Relaxed structures: F-43m InP(111)B on R-3c Al2O3(0001)

4 cells of InP(111)B on 3 of Al2O3(0001), with [01-1] along [10-10]; the film is strained by −1.2% and −1.2% in the plane and +0.8% along its normal. The learned potential PET-MAD placed the film on the substrate, for up to three pairs of terminations. DFT then relaxed up to 6 Å on each side of the interface, with the rest of the substrate held and the rest of the film rigid, and the same atoms of each slab alone.

The interface (48 Al, 28 In, 72 O and 28 P atoms), relaxed in r2SCAN+rVV10:
176
Lattice="0 8.2256 0 -7.1236 -4.1128 0 0 0 56" pbc="T T F"
Al -2.374 -1.37 7.292
Al -4.748 2.742 7.292
Al 0.001 2.742 7.292
O -6.32 -2.845 7.485
O -4.053 -1.332 7.484
O -6.249 0.062 7.485
O -1.5 0.062 7.485
O -3.945 1.268 7.485
O -6.427 2.781 7.484
O -1.678 2.781 7.484
O -3.874 4.175 7.485
O -1.571 5.381 7.485
Al -2.374 1.37 8.367
Al -4.749 5.483 8.367
Al 0 5.483 8.367
Al -4.749 0 8.631
Al 0 0 8.631
Al -2.374 4.112 8.631
O -5.489 -1.463 9.631
O -3.112 0.089 9.632
O -5.646 1.371 9.633
O -0.896 1.371 9.633
O -3.115 2.649 9.631
O -5.486 4.202 9.632
O -0.737 4.202 9.632
O -3.271 5.484 9.633
O -0.74 6.762 9.631
Al -4.749 2.741 10.506
Al 0 2.741 10.506
Al -2.374 6.854 10.506
Al -4.749 -2.742 10.963
Al -2.375 1.371 10.963
Al 0 5.484 10.963
O -6.396 -2.631 11.809
O -3.829 -1.371 11.809
O -6.396 -0.111 11.809
O -1.647 -0.111 11.809
O -4.022 1.482 11.809
O -6.203 2.742 11.809
O -1.454 2.742 11.809
O -4.022 4.001 11.809
O -1.647 5.595 11.809
Al -4.749 0 12.647
Al 0 0 12.647
Al -2.374 4.113 12.647
Al -2.374 -1.371 13.129
Al -4.749 2.742 13.129
Al 0 2.742 13.129
O -5.476 -1.259 13.967
O -3.295 0 13.967
O -5.476 1.26 13.967
O -0.727 1.259 13.967
O -3.102 2.853 13.967
O -5.669 4.113 13.967
O -0.92 4.113 13.967
O -3.102 5.372 13.967
O -0.727 6.966 13.967
Al -4.749 -2.742 14.805
Al -2.374 1.371 14.805
Al 0 5.484 14.805
Al -4.749 0 15.288
Al 0 0 15.288
Al -2.374 4.113 15.288
O -6.203 -2.742 16.126
O -4.022 -1.482 16.126
O -6.396 0.111 16.126
O -1.647 0.111 16.126
O -3.829 1.371 16.126
O -6.396 2.63 16.126
O -1.647 2.631 16.126
O -4.022 4.224 16.126
O -1.454 5.484 16.126
Al -2.374 -1.371 16.964
Al -4.749 2.742 16.964
Al 0 2.742 16.964
Al -4.749 -2.742 17.447
Al -2.374 1.371 17.447
Al 0 5.484 17.447
O -5.669 -1.371 18.285
O -3.102 -0.111 18.285
O -5.476 1.482 18.285
O -0.727 1.482 18.285
O -3.295 2.742 18.285
O -5.476 4.001 18.285
O -0.727 4.001 18.285
O -3.102 5.595 18.285
O -0.92 6.855 18.285
Al -4.755 0.002 19.126
Al -2.369 4.116 19.126
Al 0 8.22 19.126
Al -7.123 -1.38 19.6
Al -2.383 -1.368 19.601
Al -4.742 2.748 19.6
O -6.216 -0.007 20.438
O -6.384 2.846 20.436
O -1.646 5.386 20.437
O -6.373 -2.838 20.487
O -4.021 -1.287 20.487
O -1.475 0.01 20.454
O -4.003 1.272 20.455
O -1.646 2.831 20.455
O -3.854 4.126 20.486
Al -7.123 1.372 21.402
Al -4.748 -2.741 21.514
Al -2.374 1.372 21.457
Al -4.76 -0.021 21.721
Al -7.098 4.113 21.72
Al -2.385 4.136 21.72
O -5.636 1.308 22.539
O -0.798 4.232 22.541
O -0.685 6.804 22.54
O -3.195 0.107 22.62
O -0.868 1.292 22.618
O -3.059 2.716 22.617
O -5.488 -1.405 22.67
O -5.536 4.177 22.668
O -3.221 5.458 22.668
Al -2.331 -1.327 22.948
Al -4.732 2.686 22.946
Al -0.058 2.757 22.94
P -1.566 -0.747 25.371
P -4.619 1.741 25.362
P -0.972 3.141 25.362
In -5.923 -0.195 26.296
In -6.373 3.214 26.317
In -1.998 5.223 26.317
In -2.383 1.371 26.487
P -5.85 -0.653 28.837
P -6.022 3.504 28.851
P -2.407 5.385 28.853
P -2.392 1.375 29.001
In -0.006 5.487 29.748
In -3.507 -0.734 29.769
In -0.006 1.464 29.767
In -3.651 3.399 29.771
P -3.578 -0.689 32.313
P -0.016 1.368 32.313
P -3.578 3.424 32.313
P -0.016 5.481 32.313
In -4.764 -2.745 33.191
In -1.203 -0.688 33.191
In -4.764 1.368 33.191
In -1.203 3.425 33.191
P -4.765 -2.745 35.738
P -1.203 -0.689 35.738
P -4.765 1.368 35.738
P -1.203 3.424 35.738
In -5.952 -0.688 36.616
In -2.39 1.368 36.616
In -5.952 3.425 36.616
In -2.39 5.481 36.616
P -5.953 -0.689 39.163
P -2.391 1.368 39.163
P -5.953 3.424 39.163
P -2.391 5.481 39.163
In -3.577 -0.688 40.041
In -0.015 1.368 40.041
In -3.577 3.424 40.041
In -0.015 5.481 40.041
P -3.578 -0.689 42.587
P -0.016 1.368 42.587
P -3.578 3.424 42.587
P -0.016 5.481 42.587
In -4.764 -2.745 43.38
In -1.204 -0.689 43.38
In -1.203 3.426 43.382
In -4.766 1.369 43.705
P -4.802 -2.75 45.898
P -1.182 -0.655 45.9
P -1.192 3.396 45.899
In -2.392 5.486 46.214
P -4.767 1.365 46.507
In -6.07 -0.887 47.108
In -2.168 1.367 47.116
In -6.066 3.618 47.121
P -0.02 1.37 48.707

The strained slab of F-43m InP(111)B alone (28 In and 28 P atoms), relaxed in r2SCAN+rVV10:
56
Lattice="0 8.2256 0 -7.1236 -4.1128 0 0 0 38.4" pbc="T T F"
P -1.228 -0.605 7.483
P -4.68 1.39 7.482
P -1.237 3.364 7.478
In -6.175 -0.274 8.589
In -2.384 1.379 8.604
In -6.173 3.043 8.599
In -1.921 5.493 8.589
P -5.924 -0.707 11.098
P -2.381 1.38 11.149
P -5.922 3.472 11.105
P -2.417 5.492 11.099
In -3.557 -0.659 11.994
In -0.025 1.384 11.994
In -3.555 3.421 11.995
In -0.004 5.496 11.976
P -7.122 -2.732 14.538
P -3.56 -0.675 14.538
P -7.122 1.381 14.538
P -3.56 3.438 14.538
In -4.746 -2.731 15.417
In -1.185 -0.675 15.417
In -4.746 1.382 15.417
In -1.185 3.438 15.417
P -4.747 -2.732 17.963
P -1.185 -0.675 17.963
P -4.747 1.381 17.963
P -1.185 3.438 17.963
In -5.934 -0.675 18.841
In -2.372 1.381 18.841
In -5.934 3.438 18.841
In -2.372 5.494 18.841
P -5.934 -0.675 21.388
P -2.373 1.381 21.388
P -5.934 3.438 21.388
P -2.373 5.494 21.388
In -7.121 -2.731 22.266
In -3.559 -0.675 22.266
In -7.121 1.381 22.266
In -3.559 3.438 22.266
P -7.122 -2.732 24.813
P -3.56 -0.675 24.813
P -7.122 1.381 24.813
P -3.56 3.438 24.813
In -4.746 -2.732 25.605
In -1.186 -0.676 25.605
In -1.185 3.439 25.607
In -4.748 1.382 25.931
P -4.784 -2.737 28.123
P -1.164 -0.641 28.125
P -1.174 3.409 28.124
In -2.373 5.5 28.439
P -4.749 1.379 28.733
In -6.052 -0.874 29.333
In -2.15 1.38 29.341
In -6.048 3.632 29.347
P -0.002 1.383 30.932
